Relaxed crystal structures

Pb3Zn3V2TeO14 (P321), relaxed in HSE06:
{"group": "P321", "cell": {"a": 8.712, "c": 5.194}, "sites": [["Pb", "3e", 0.3856, 0, 0], ["Zn", "3f", 0.7545, 0, 0.5], ["V", "2d", "1/3", "2/3", 0.5507], ["Te", "1a", 0, 0, 0], ["O", "2d", "1/3", "2/3", 0.2325], ["O", "6g", 0.0878, 0.2075, 0.2114], ["O", "6g", 0.1941, 0.7364, 0.6686]]}
